Relaxed structures: I41/amd Sn(100) on P63/mmc Nb2GaC(0001)

6 cells of Sn(100) on 13 of Nb2GaC(0001), with [013] along [7-5-20]; the film is strained by +2.1% and −3.4% in the plane and +1.4% along its normal. The learned potential PET-MAD placed the film on the substrate, for up to three pairs of terminations. DFT then relaxed up to 6 Å on each side of the interface, with the rest of the substrate held and the rest of the film rigid, and the same atoms of each slab alone.

The interface (C26Ga26Nb52Sn48), relaxed in r2SCAN+rVV10:
152
Lattice="-3.1261 10.8293 0 -7.8154 -8.122 0 0 0 35.84" pbc="T T F"
Ga -7.812 -6.321 6.632
Ga -6.249 -3.614 6.632
Ga -7.812 -0.906 6.632
Ga -4.686 -0.906 6.632
Ga -1.56 -0.906 6.632
Ga -9.375 1.801 6.632
Ga -6.249 1.801 6.632
Ga -3.123 1.801 6.632
Ga -7.812 4.508 6.632
Ga -4.686 4.508 6.632
Ga -1.56 4.508 6.632
Ga -6.249 7.216 6.632
Ga -3.123 7.216 6.632
Nb -7.817 -4.513 8.734
Nb -4.691 -4.513 8.734
Nb -9.38 -1.805 8.734
Nb -6.254 -1.805 8.734
Nb -3.128 -1.805 8.734
Nb -7.817 0.902 8.734
Nb -4.691 0.902 8.734
Nb -1.565 0.902 8.734
Nb -9.38 3.609 8.734
Nb -6.254 3.609 8.734
Nb -3.128 3.61 8.734
Nb -4.691 6.317 8.734
Nb -3.128 9.024 8.734
C -6.256 -5.415 9.959
C -7.819 -2.708 9.959
C -4.692 -2.708 9.959
C -9.382 0 9.959
C -6.256 0 9.959
C -3.129 0 9.959
C -0.003 0 9.959
C -7.819 2.707 9.959
C -4.692 2.707 9.959
C -1.566 2.707 9.959
C -6.256 5.414 9.959
C -3.129 5.414 9.959
C -4.692 8.122 9.959
Nb -7.818 -6.317 11.184
Nb -6.255 -3.61 11.184
Nb -7.818 -0.903 11.184
Nb -4.692 -0.903 11.184
Nb -1.566 -0.902 11.184
Nb -9.381 1.805 11.184
Nb -6.255 1.805 11.184
Nb -3.129 1.805 11.184
Nb -7.818 4.512 11.184
Nb -4.692 4.512 11.184
Nb -1.566 4.512 11.184
Nb -6.255 7.219 11.184
Nb -3.129 7.219 11.184
Ga -7.815 -4.512 13.346
Ga -4.689 -4.512 13.346
Ga -9.378 -1.805 13.346
Ga -6.252 -1.805 13.346
Ga -3.126 -1.805 13.346
Ga -7.815 0.902 13.346
Ga -4.689 0.902 13.346
Ga -1.563 0.902 13.346
Ga -9.378 3.61 13.346
Ga -6.252 3.61 13.346
Ga -3.126 3.61 13.346
Ga -4.689 6.317 13.346
Ga -3.126 9.024 13.346
Nb -7.817 -6.324 15.507
Nb -6.259 -3.605 15.504
Nb -7.812 -0.903 15.521
Nb -4.688 -0.906 15.524
Nb -1.558 -0.912 15.525
Nb -9.371 1.789 15.508
Nb -6.244 1.8 15.509
Nb -3.12 1.804 15.528
Nb -7.814 4.507 15.492
Nb -4.677 4.512 15.507
Nb -1.557 4.508 15.519
Nb -6.252 7.216 15.505
Nb -3.119 7.212 15.52
C -6.262 -5.42 16.702
C -7.813 -2.703 16.744
C -4.704 -2.718 16.742
C -9.373 0.001 16.745
C -6.251 0.02 16.747
C -10.926 2.695 16.737
C -7.806 2.704 16.705
C -4.692 2.719 16.749
C -1.548 2.695 16.747
C -6.256 5.417 16.708
C -3.124 5.412 16.744
C -4.7 8.11 16.744
C -3.124 -0.007 16.755
Nb -4.719 -4.525 17.918
Nb -9.358 3.599 17.92
Nb -6.257 3.629 17.928
Nb -7.791 -4.514 17.958
Nb -9.38 -1.799 17.967
Nb -6.265 -1.774 17.966
Nb -3.146 -1.822 17.957
Nb -7.815 0.942 17.971
Nb -4.682 0.919 17.964
Nb -1.539 0.882 17.962
Nb -3.101 3.608 17.963
Nb -4.714 6.295 17.957
Nb -3.131 9.002 17.963
Sn -7.52 -6.269 20.311
Sn -6.163 -3.604 20.313
Sn -1.615 -1.006 20.326
Sn -7.837 -0.824 20.319
Sn -3.004 1.77 20.322
Sn -9.397 1.924 20.326
Sn -4.742 4.407 20.309
Sn -1.505 4.493 20.313
Sn -6.379 6.914 20.307
Sn -3.185 7.174 20.31
Sn -4.713 -0.832 20.358
Sn -6.407 2.013 20.389
Sn -5.191 0.449 23.128
Sn -6.872 -5.881 23.17
Sn -9.07 -3.454 23.217
Sn -5.869 -2.842 23.186
Sn -2.466 -1.468 23.183
Sn -8.119 -0.471 23.226
Sn -2.189 1.586 23.189
Sn -10.25 1.844 23.22
Sn -7.327 3.021 23.161
Sn -4.348 3.834 23.205
Sn -6.619 6.128 23.156
Sn -3.52 6.956 23.218
Sn -6.521 -5.86 26.212
Sn -8.866 -3.604 26.212
Sn -5.998 -2.449 26.208
Sn -2.614 -1.799 26.212
Sn -8.343 -0.193 26.208
Sn -4.958 0.457 26.212
Sn -2.091 1.612 26.208
Sn -10.688 2.063 26.208
Sn -7.303 2.713 26.212
Sn -4.435 3.868 26.208
Sn -6.78 6.124 26.208
Sn -3.395 6.774 26.212
Sn -6.729 -5.654 29.177
Sn -9.073 -3.398 29.177
Sn -5.787 -2.654 29.173
Sn -2.821 -1.593 29.177
Sn -8.131 -0.398 29.173
Sn -5.166 0.663 29.177
Sn -1.879 1.407 29.173
Sn -10.476 1.858 29.173
Sn -7.51 2.919 29.177
Sn -4.223 3.663 29.173
Sn -6.568 5.919 29.173
Sn -3.603 6.98 29.177

The strained slab of I41/amd Sn(100) alone (Sn48), relaxed in r2SCAN+rVV10:
48
Lattice="-3.1261 10.8293 0 -7.8154 -8.122 0 0 0 22.4" pbc="T T F"
Sn -6.699 -5.685 6.784
Sn -9.037 -3.407 6.783
Sn -5.765 -2.651 6.781
Sn -2.785 -1.602 6.784
Sn -8.101 -0.371 6.782
Sn -5.136 0.632 6.784
Sn -1.849 1.434 6.782
Sn -10.454 1.861 6.78
Sn -7.474 2.91 6.783
Sn -4.201 3.666 6.781
Sn -6.538 5.946 6.781
Sn -3.573 6.949 6.784
Sn -6.63 -5.705 9.713
Sn -8.977 -3.454 9.713
Sn -5.823 -2.607 9.71
Sn -2.725 -1.649 9.713
Sn -8.169 -0.355 9.71
Sn -5.067 0.612 9.712
Sn -1.917 1.45 9.71
Sn -10.512 1.906 9.709
Sn -7.414 2.863 9.713
Sn -4.26 3.711 9.71
Sn -6.606 5.962 9.709
Sn -3.504 6.929 9.713
Sn -6.487 -5.867 12.684
Sn -8.831 -3.61 12.684
Sn -5.964 -2.456 12.68
Sn -2.579 -1.806 12.684
Sn -8.308 -0.2 12.68
Sn -4.923 0.45 12.684
Sn -2.056 1.605 12.68
Sn -10.653 2.057 12.68
Sn -7.268 2.707 12.684
Sn -4.401 3.861 12.68
Sn -6.745 6.118 12.68
Sn -3.36 6.768 12.684
Sn -6.694 -5.661 15.649
Sn -9.039 -3.405 15.649
Sn -5.752 -2.661 15.645
Sn -2.786 -1.6 15.649
Sn -8.097 -0.405 15.645
Sn -5.131 0.656 15.649
Sn -1.844 1.4 15.645
Sn -10.441 1.851 15.645
Sn -7.476 2.912 15.649
Sn -4.189 3.656 15.645
Sn -6.533 5.912 15.645
Sn -3.568 6.973 15.649
